Crystal record: LaPdPt3Al3 (P2/m)

This crystal was built from LaPt4Al3 (R-3m; itself a constructed crystal) by replacing 25% of the Pt by Pd in an ordered pattern.

How was it computed?
r2SCAN: meta-GGA DFT (VASP), gave the structure
PBEsol: plane-wave DFT (VASP), relaxed for itself

Computing times, on virtual CPUs of a shared Intel Xeon server
Method | k-points | One run
r2SCAN (VASP) | 7×4×4 | 3.6 min on 12 CPUs
PBEsol (VASP) | 7×4×4 | 3.1 min on 6 CPUs
One run is the wall time to compute the 16-atom cell from scratch, at fixed geometry with those k-points, plus any analysis of its bands, orbitals and charges, which differs between methods.

Optical values are for the mean permittivity over polarisations, from direct transitions, broadened by 0.1 eV or more, and lack excitons, local fields and phonons. They have a k-mesh of their own (10×6×6), which can leave them a few per cent off. Free electrons have Gaussian fillings of 0.2 eV here, and an assumed damping of 0.1 eV. In tests on known metals, the reflectance of orange or red light was typically 5 points off, but up to 30 in coloured ones such as copper and gold. In tests on known crystals, the index and extinction at 193 nm were typically 0.1 off, and at times 0.6. The density of states is a broadened average over interpolated bands, and can be 20% or more from the value at the Fermi level itself.

Where are the atoms?
The crystal is monoclinic (P2/m). Its primitive cell in POSCAR format:
LaPdPt3Al3
1.0
-2.1352 -3.6982 0
-6.4103 3.701 0.0018
2.1386 -1.2347 -8.9561
Al La Pt Pd
6 2 6 2
Direct
0.5 0 0.5
0 0.5 0.5
0 0.7612 0.291
0.5 0.2655 0.2889
0 0.2388 0.709
0.5 0.7345 0.7111
0 0 0
0.5 0.5 0
0 0.8667 0.5931
0.5 0.3613 0.5891
0 0.1333 0.4069
0.5 0.6387 0.4109
0 0.5944 0.7815
0 0.4056 0.2185
0.5 0.0923 0.7781
0.5 0.9077 0.2219

What does the calculation predict?
Property | Method and value
Formation energy (eV/atom) | r2SCAN gives −1.094, PBEsol gives −1.004
Volume per atom (Å³) | r2SCAN gives 17.69, PBEsol gives 17.35
Reflectance at 589 nm (%) | r2SCAN gives 60.6, PBEsol gives 60.0
Refractive index at 589 nm | r2SCAN gives 2.14, PBEsol gives 1.96
Extinction coefficient at 193 nm | r2SCAN gives 1.61, PBEsol gives 1.69
Density of states within 0.4 eV of E_F (states/eV per atom) | r2SCAN gives 0.34, PBEsol gives 0.39

It has no band gap in r2SCAN.

What is known of its stability?
Its r2SCAN energy of mixing from LaPt4Al3 and LaPd4Al3 in the R-3m structure is +26 meV/atom.